Relaxed structures: CoLa on amorphous SiO2

The learned potential PET-MAD made the oxide and the electrode by melting and quenching. DFT then relaxed the atoms toward forces of 0.1 eV/Å.

A periodic stack of oxide and electrode (Co25La25O68Si34), relaxed in r2SCAN:
152
Lattice="10.5 0 0 0 10.5 0 0 0 26.8132" pbc="T T T"
Si 6.872 8.825 0.077
O 1.841 7.077 0.16
O 6.412 7.274 0.25
O 4.883 5.053 0.589
Si 2.904 8.155 0.738
Si 4.605 3.51 0.985
O 8.776 3.538 0.976
O 6.08 2.828 1.102
Si 10.199 4.333 1.124
Si 5.419 6.447 1.22
O 0.987 3.37 1.349
O 4.125 7.379 1.459
O 6.761 9.585 1.493
Si 7.548 2.86 1.819
O 2.253 9.092 1.872
O 7.976 1.344 2.148
O 2.079 1.175 2.23
O 3.596 3.404 2.271
Si 2.078 2.778 2.39
O 10.055 5.3 2.419
O 6.262 6.088 2.563
Si 7.472 10.404 2.683
Si 2.073 10.243 2.978
O 7.327 3.701 3.186
O 8.717 9.528 3.182
Si 6.891 5.155 3.729
O 10.256 7.504 3.825
O 0.703 9.965 3.774
O 6.437 0.108 3.901
O 1.57 3.158 3.874
Si 9.83 5.953 3.868
Si 9.918 9.063 4.133
O 3.249 10.275 4.1
O 8.263 5.819 4.318
O 4.13 7.117 4.491
O 5.692 4.934 4.823
O 0.37 5.279 4.951
Si 1.516 4.123 5.148
Si 4.336 5.681 5.289
O 2.991 4.807 5.357
Si 6.288 10.347 5.493
Si 3.414 0.024 5.695
O 5.958 8.74 5.727
O 9.57 9.126 5.71
Si 4.566 7.948 5.854
O 4.91 0.61 5.956
O 7.586 0.271 6.31
O 2.248 0.888 6.324
O 10.086 1.094 6.283
O 1.13 3.268 6.446
O 3.409 8.987 6.37
O 4.612 6.527 6.723
Si 0.946 1.695 6.931
Si 9.131 10.33 6.893
La 0.877 7.493 7.169
O 0.919 1.711 8.511
La 4.474 4.575 9.214
Co 0.971 7.038 9.172
La 0.258 3.921 9.493
La 7.947 7.418 9.525
La 3.796 8.486 9.889
La 0.179 10.334 10.02
La 6.592 1.013 10.123
Co 2.624 5.914 10.569
Co 5.133 6.314 10.87
Co 3.581 0.081 11.074
Co 9.539 1.517 11.242
Co 4.951 1.988 11.316
Co 6.779 7.938 11.273
Co 3.98 4.084 11.512
Co 10.133 3.674 11.749
Co 8.22 9.685 11.72
La 0.493 7.005 12.044
Co 1.73 4.491 12.097
La 7.194 4.597 12.124
Co 2.373 9.18 12.427
La 1.918 1.768 12.575
La 5.275 9.727 13.099
La 8.624 0.794 13.36
La 4.137 6.317 13.494
La 4.899 2.765 14.138
Co 2.015 4.444 14.222
La 8.151 7.722 14.23
La 9.899 4.098 14.381
Co 7.062 4.727 14.407
La 1.843 9.072 14.538
Co 10.086 7.088 15.23
Co 1.913 2.363 15.287
Co 4.887 8.805 15.596
Co 6.18 0.275 15.747
Co 1.469 6.01 15.654
Co 6.116 6.753 15.671
Co 0.39 0.87 15.912
Co 3.274 4.221 16.136
Co 5.509 4.6 16.112
La 7.163 2.076 16.679
La 9.779 9.81 16.836
La 3.611 0.895 16.952
Co 6.686 8.772 17.091
La 7.985 5.955 17.211
La 3.74 6.976 17.21
La 1.273 3.814 17.508
Co 4.499 3.659 17.997
La 6.941 8.956 19.155
O 8.278 6.767 19.483
La 4.992 3.167 19.897
Si 10.383 9.065 19.971
O 0.287 2.32 20.412
O 10.013 4.923 20.517
O 1.129 10.169 20.521
Si 9.333 6.441 20.636
O 0.064 7.516 20.663
O 9.102 9.515 21.07
Si 0.959 1.07 21.287
Si 10.084 3.517 21.297
O 8.6 3.013 21.675
O 2.268 1.85 21.954
O 8.474 6.4 22.05
O 6.081 2.759 22.261
O 3.146 7.056 22.432
O 10.434 0.762 22.538
O 5.971 7.415 22.513
Si 9.173 10.232 22.507
O 7.79 0.59 22.619
Si 7.615 2.168 22.609
O 0.465 3.631 22.678
O 2.945 4.425 22.732
Si 1.976 3.118 22.963
Si 7.246 6.525 23.064
Si 4.514 7.537 23.237
O 6.563 5.117 23.455
Si 2.91 5.842 23.547
Si 6.173 3.604 23.718
O 4.343 9.01 23.842
O 9.263 9.284 23.796
O 7.52 2.771 24.146
O 4.273 6.328 24.362
O 7.815 7.181 24.426
O 2.302 2.635 24.477
O 4.861 3.338 24.568
O 1.681 5.817 24.595
Si 8.957 8.203 24.942
O 4.104 0.792 24.993
Si 3.734 2.334 25.17
O 10.337 7.476 25.305
Si 4.429 9.746 25.274
O 5.924 9.602 25.844
Si 0.858 6.387 25.884
O 8.377 8.874 26.302
O 3.393 9.093 26.325
O 0.016 5.205 26.612
O 3.701 2.719 26.723

A periodic stack of oxide and electrode (Co25La25O68Si34), relaxed in r2SCAN:
152
Lattice="10.5 0 0 0 10.5 0 0 0 27.7201" pbc="T T T"
O 4.734 2.625 0.19
Si 9.158 8.698 0.956
O 7.714 9.422 1.116
O 2.747 1.408 1.237
Si 6.213 9.997 1.215
O 10.213 9.743 1.562
Si 5.264 2.455 1.703
O 6.036 1.033 1.832
O 9.435 7.307 1.756
O 5.444 8.917 2.134
O 0.606 1.515 2.335
O 5.921 3.859 2.284
Si 2.174 1.917 2.732
O 1.522 7.107 2.67
Si 10.2 0.293 2.761
O 3.958 2.779 2.799
O 3.665 5.499 2.882
Si 10.436 6.799 2.936
O 10.306 5.205 3.117
O 8.686 0.748 3.208
Si 4.627 4.268 3.251
O 1.624 3.301 3.521
Si 2.759 6.664 3.636
Si 5.269 8.471 3.65
O 2.742 0.812 3.83
O 3.775 7.91 3.854
O 9.331 3.078 4.109
Si 0.211 3.951 4.067
O 0.326 10.157 4.113
O 6.344 7.381 4.244
O 9.971 7.562 4.286
Si 8.529 1.739 4.489
O 5.559 9.787 4.571
O 5.028 4.406 4.786
O 6.954 1.935 4.854
O 2.172 6.216 5.063
Si 3.001 0.797 5.421
Si 0.167 0.122 5.647
O 0.459 4.36 5.612
O 4.211 1.899 5.663
O 9.336 1.074 5.776
Si 6.774 7.303 5.822
Si 9.82 7.821 5.862
Si 5.82 1.9 6.033
O 1.512 0.945 6.111
O 8.222 7.902 6.158
Si 5.215 9.722 6.161
O 3.598 9.949 6.175
Si 5.463 4.702 6.318
O 6.725 5.757 6.283
Si 1.335 5.555 6.407
O 10.449 9.224 6.429
O 0.043 6.669 6.721
O 5.674 8.239 6.667
O 5.995 0.484 6.855
O 6.081 3.262 6.881
O 4.418 5.227 7.362
La 3.414 7.297 8.539
La 9.557 2.619 8.783
La 2.662 3.942 8.933
La 6.525 4.935 9.385
La 9.999 6.907 9.55
La 5.38 1.206 10.187
La 1.672 10.347 10.325
Co 9.284 4.056 10.381
Co 3.501 6.217 10.537
Co 1.205 4.96 10.591
Co 4.796 4.275 10.774
Co 7.115 2.909 10.937
Co 1.44 7.412 11.098
Co 0.542 2.555 11.165
Co 3.565 8.849 11.178
La 5.969 7.935 11.416
La 8.394 0.09 11.631
Co 8.151 7.649 12.215
Co 10.359 8.59 12.164
Co 4.864 0.317 12.309
Co 8.918 2.598 12.256
La 2.683 2.918 12.412
Co 0.333 0.553 12.548
La 9.96 5.24 12.851
Co 6.741 1.75 13.112
La 6.188 4.501 13.13
La 2.946 6.523 13.137
La 2.587 9.914 13.795
Co 4.674 1.793 14.24
Co 7.159 6.97 14.219
Co 8.302 3.459 14.481
La 10.084 1.61 14.65
La 9.931 8.208 14.643
La 6.193 9.487 14.567
Co 3.81 3.797 14.902
Co 1.83 4.974 15.2
Co 8.137 5.554 15.506
Co 2.189 7.29 15.547
La 6.636 2.424 16.055
La 4.867 6.134 16.133
Co 4.138 0.61 16.229
La 0.024 4.892 16.566
Co 3.884 8.791 16.589
Co 8.42 10.08 16.701
La 2.93 2.463 16.828
Co 5.992 9.948 17.26
La 7.772 7.621 17.549
La 1.884 9.1 17.472
La 9.138 0.837 18.302
La 5.368 10.498 19.217
O 7.632 0.372 20.261
Si 0.179 9.883 20.464
O 0.17 1.04 20.913
O 6.871 8.507 21.027
O 1.661 9.438 21.119
Si 7.907 9.805 21.407
O 4.306 8.992 21.522
O 9.454 9.304 21.501
O 5.16 6.466 21.744
O 2.626 7.048 21.671
Si 5.607 8.025 21.921
Si 2.731 8.643 21.968
O 0.878 3.254 22.118
Si 0.362 1.727 22.342
O 3.158 4.603 22.325
Si 3.718 6.107 22.431
O 7.385 10.297 22.884
Si 1.756 4.219 23.066
O 1.327 0.91 23.428
O 9.582 1.609 23.401
O 0.923 5.561 23.499
O 5.943 8.25 23.486
O 2.585 8.824 23.58
O 3.822 6.57 23.998
Si 6.729 9.515 24.132
O 2.129 3.463 24.444
Si 0.089 0.918 24.529
Si 3.062 7.802 24.76
O 9.859 7.19 24.925
O 5.655 10.422 24.947
Si 0.611 6.15 24.996
O 7.848 8.928 25.131
O 10.243 9.947 25.098
O 1.833 7.083 25.535
Si 9.379 8.63 25.537
O 0.314 2.016 25.72
Si 1.251 3.356 25.801
O 3.901 8.667 25.839
O 0.463 4.798 25.937
Si 4.628 10.085 26.164
O 3.536 0.769 26.44
O 2.29 3.105 27.008
O 9.461 8.45 27.129
Si 3.283 1.948 27.537
O 5.524 9.956 27.494
